Relaxed surfaces of SrIn2O4 (Pnma)

Miller indices refer to the conventional cell with roughly a = 9.8 Å, b = 3.3 Å, c = 11.4 Å. A slab's termination, or an adsorbate's site, needn't be the most stable one. Unless it was free, the lattice is the bulk crystal's, which may come from another functional.

A (010) slab (32 In, 64 O and 16 Sr atoms), relaxed in r2SCAN:
112
Lattice="9.8465 0 0 0 11.514 0 0 0 26.8396" pbc="T T F"
O 4.916 8.462 7.502
O 9.839 8.809 7.502
O 0.958 0.201 7.686
O 4.214 0.746 7.737
O 9.137 5.012 7.737
O 5.882 5.556 7.686
Sr 2.48 7.557 7.713
Sr 7.403 9.714 7.713
O 7.147 1.765 7.757
O 2.224 3.992 7.757
In 9.059 1.191 7.903
In 4.136 4.566 7.903
In 9.121 6.972 7.983
In 4.197 10.299 7.983
Sr 2.416 1.751 8.968
Sr 7.339 4.006 8.968
In 5.612 7.049 9.223
In 0.689 10.222 9.223
In 5.692 1.245 9.256
In 0.769 4.512 9.256
O 7.659 7.774 9.303
O 2.736 9.498 9.303
O 9.701 2.54 9.366
O 4.778 3.217 9.366
O 3.649 6.128 9.353
O 0.852 6.693 9.409
O 5.775 10.578 9.409
O 8.572 11.143 9.353
O 1.151 0.2 10.901
O 4.15 0.821 10.916
O 9.073 4.936 10.916
O 6.074 5.557 10.901
O 5.082 8.271 10.947
O 0.158 9 10.947
In 9.067 1.217 11.004
O 6.997 1.873 10.954
O 2.073 3.884 10.954
In 4.144 4.54 11.004
In 9.164 7.035 11.074
Sr 2.507 7.532 11.069
Sr 7.43 9.739 11.069
In 4.241 10.236 11.074
Sr 2.408 1.744 12.456
Sr 7.331 4.013 12.456
In 5.625 1.276 12.551
O 9.649 2.507 12.608
O 4.726 3.25 12.608
In 0.701 4.481 12.551
O 3.728 5.998 12.641
In 5.702 6.98 12.576
O 7.788 7.667 12.629
O 2.864 9.604 12.629
In 0.779 10.291 12.576
O 8.652 11.273 12.641
O 0.795 6.625 12.662
O 5.718 10.646 12.662
O 1.195 0.241 14.199
O 4.129 0.868 14.177
O 6.982 1.91 14.211
O 2.059 3.847 14.211
O 9.052 4.889 14.177
O 6.118 5.516 14.199
O 5.121 8.264 14.232
O 0.198 9.007 14.232
In 9.068 1.223 14.264
In 4.145 4.534 14.264
In 9.145 7.033 14.288
In 4.222 10.238 14.288
Sr 2.515 7.501 14.384
Sr 7.439 9.77 14.384
In 5.606 1.278 15.765
Sr 2.417 1.775 15.771
Sr 7.34 3.982 15.771
In 0.682 4.479 15.765
In 5.702 6.974 15.835
In 0.779 10.297 15.835
O 9.688 2.514 15.893
O 4.765 3.243 15.893
O 3.773 5.957 15.938
O 0.773 6.578 15.924
O 7.773 7.63 15.885
O 2.85 9.641 15.885
O 5.696 10.693 15.924
O 8.696 11.314 15.938
O 4.072 0.936 17.43
O 8.995 4.821 17.43
O 1.275 0.371 17.487
O 7.111 2.016 17.536
O 2.188 3.741 17.536
O 6.198 5.386 17.487
O 5.068 8.297 17.473
O 0.145 8.974 17.473
In 9.157 1.292 17.617
In 4.234 4.465 17.617
In 9.078 7.002 17.584
In 4.154 10.269 17.584
Sr 2.507 7.508 17.872
Sr 7.431 9.763 17.872
In 5.649 1.215 18.856
In 0.726 4.542 18.856
In 5.711 6.948 18.937
In 0.787 10.323 18.937
Sr 2.443 1.8 19.126
Sr 7.367 3.957 19.126
O 0.709 6.503 19.102
O 7.623 7.522 19.083
O 2.699 9.749 19.083
O 5.632 10.769 19.102
O 3.965 5.958 19.154
O 8.888 11.313 19.154
O 0.008 2.705 19.338
O 4.931 3.052 19.338

A (010) slab (48 In, 96 O and 24 Sr atoms), relaxed in r2SCAN with the first 56 atoms held:
168
Lattice="9.8465 0 0 0 11.514 0 0 0 33.3765" pbc="T T F"
O 1.183 0.244 14.237
O 4.131 0.852 14.237
In 9.046 1.222 14.237
O 6.955 1.911 14.237
O 2.032 3.846 14.237
In 4.123 4.535 14.237
O 9.055 4.905 14.237
O 6.106 5.513 14.237
In 9.167 7.041 14.237
Sr 2.52 7.51 14.237
O 5.152 8.257 14.237
O 0.229 9.014 14.237
Sr 7.443 9.762 14.237
In 4.244 10.23 14.237
In 5.603 1.284 15.871
Sr 2.403 1.753 15.871
O 9.618 2.5 15.871
O 4.694 3.257 15.871
Sr 7.327 4.004 15.871
In 0.68 4.473 15.871
O 3.74 6.001 15.871
O 0.792 6.609 15.871
In 5.724 6.979 15.871
O 7.814 7.668 15.871
O 2.891 9.603 15.871
In 0.8 10.292 15.871
O 5.715 10.662 15.871
O 8.664 11.27 15.871
O 1.183 0.244 17.505
O 4.131 0.852 17.505
In 9.046 1.222 17.505
O 6.955 1.911 17.505
O 2.032 3.846 17.505
In 4.123 4.535 17.505
O 9.055 4.905 17.505
O 6.106 5.513 17.505
In 9.167 7.041 17.505
Sr 2.52 7.51 17.505
O 5.152 8.257 17.505
O 0.229 9.014 17.505
Sr 7.443 9.762 17.505
In 4.244 10.23 17.505
In 5.603 1.284 19.14
Sr 2.403 1.753 19.14
O 9.618 2.5 19.14
O 4.694 3.257 19.14
Sr 7.327 4.004 19.14
In 0.68 4.473 19.14
O 3.74 6.001 19.14
O 0.792 6.609 19.14
In 5.724 6.979 19.14
O 7.814 7.668 19.14
O 2.891 9.603 19.14
In 0.8 10.292 19.14
O 5.715 10.662 19.14
O 8.664 11.27 19.14
O 4.91 8.471 7.472
O 9.833 8.8 7.472
O 0.961 0.206 7.683
O 4.205 0.76 7.744
O 9.129 4.997 7.744
O 5.885 5.551 7.683
Sr 2.483 7.557 7.678
Sr 7.406 9.715 7.678
O 7.144 1.766 7.763
O 2.221 3.991 7.763
In 9.06 1.198 7.891
In 4.137 4.559 7.891
In 9.12 6.96 7.949
In 4.196 10.311 7.949
Sr 2.414 1.753 8.995
Sr 7.337 4.004 8.995
In 5.615 7.045 9.215
In 0.691 10.226 9.215
In 5.69 1.247 9.267
In 0.766 4.51 9.267
O 3.65 6.133 9.329
O 7.662 7.77 9.278
O 2.739 9.501 9.278
O 8.573 11.138 9.329
O 9.699 2.538 9.363
O 4.776 3.219 9.363
O 0.847 6.693 9.383
O 5.771 10.578 9.383
O 1.151 0.204 10.905
O 4.147 0.827 10.926
O 9.07 4.93 10.926
O 6.074 5.553 10.905
O 5.087 8.27 10.936
O 0.163 9.001 10.936
In 9.064 1.223 10.992
O 6.99 1.87 10.966
O 2.067 3.887 10.966
In 4.141 4.534 10.992
In 9.164 7.029 11.039
Sr 2.507 7.534 11.012
Sr 7.43 9.738 11.012
In 4.241 10.242 11.039
Sr 2.408 1.747 12.505
Sr 7.331 4.01 12.505
In 5.617 1.285 12.591
O 9.636 2.507 12.601
O 4.713 3.25 12.601
In 0.694 4.472 12.591
O 3.73 6.002 12.61
O 0.795 6.622 12.624
In 5.708 6.97 12.579
O 7.794 7.671 12.601
O 2.87 9.6 12.601
In 0.785 10.301 12.579
O 5.719 10.649 12.624
O 8.653 11.269 12.61
O 1.194 0.245 20.767
O 4.128 0.865 20.753
In 9.062 1.213 20.797
O 6.976 1.914 20.776
O 2.053 3.843 20.776
In 4.139 4.544 20.797
O 9.051 4.892 20.753
O 6.117 5.512 20.767
In 9.153 7.042 20.785
O 5.134 8.264 20.776
O 0.211 9.007 20.776
In 4.23 10.229 20.785
Sr 2.515 7.504 20.872
Sr 7.438 9.767 20.872
In 5.606 1.272 22.338
In 0.682 4.485 22.338
Sr 2.417 1.777 22.365
O 9.683 2.513 22.441
O 4.76 3.244 22.441
Sr 7.34 3.98 22.365
In 5.706 6.98 22.384
O 7.78 7.627 22.411
O 2.856 9.644 22.411
In 0.782 10.291 22.384
O 3.772 5.961 22.471
O 0.777 6.584 22.45
O 5.7 10.687 22.45
O 8.695 11.31 22.471
O 1.274 0.376 24.047
O 4.076 0.936 23.994
O 8.999 4.821 23.994
O 6.197 5.381 24.047
O 5.07 8.295 24.014
O 0.147 8.976 24.014
O 7.108 2.013 24.098
O 2.185 3.744 24.098
In 9.08 7.004 24.11
In 4.157 10.267 24.11
In 9.155 1.288 24.162
In 4.232 4.469 24.162
Sr 2.509 7.51 24.381
Sr 7.433 9.761 24.381
In 5.65 1.203 25.427
In 0.727 4.554 25.427
In 5.71 6.955 25.486
In 0.787 10.316 25.486
O 0.718 6.517 25.633
O 7.626 7.523 25.613
O 2.702 9.748 25.613
O 5.641 10.754 25.633
Sr 2.44 1.799 25.699
Sr 7.363 3.958 25.699
O 3.962 5.963 25.693
O 8.885 11.308 25.693
O 0.014 2.714 25.905
O 4.937 3.043 25.905
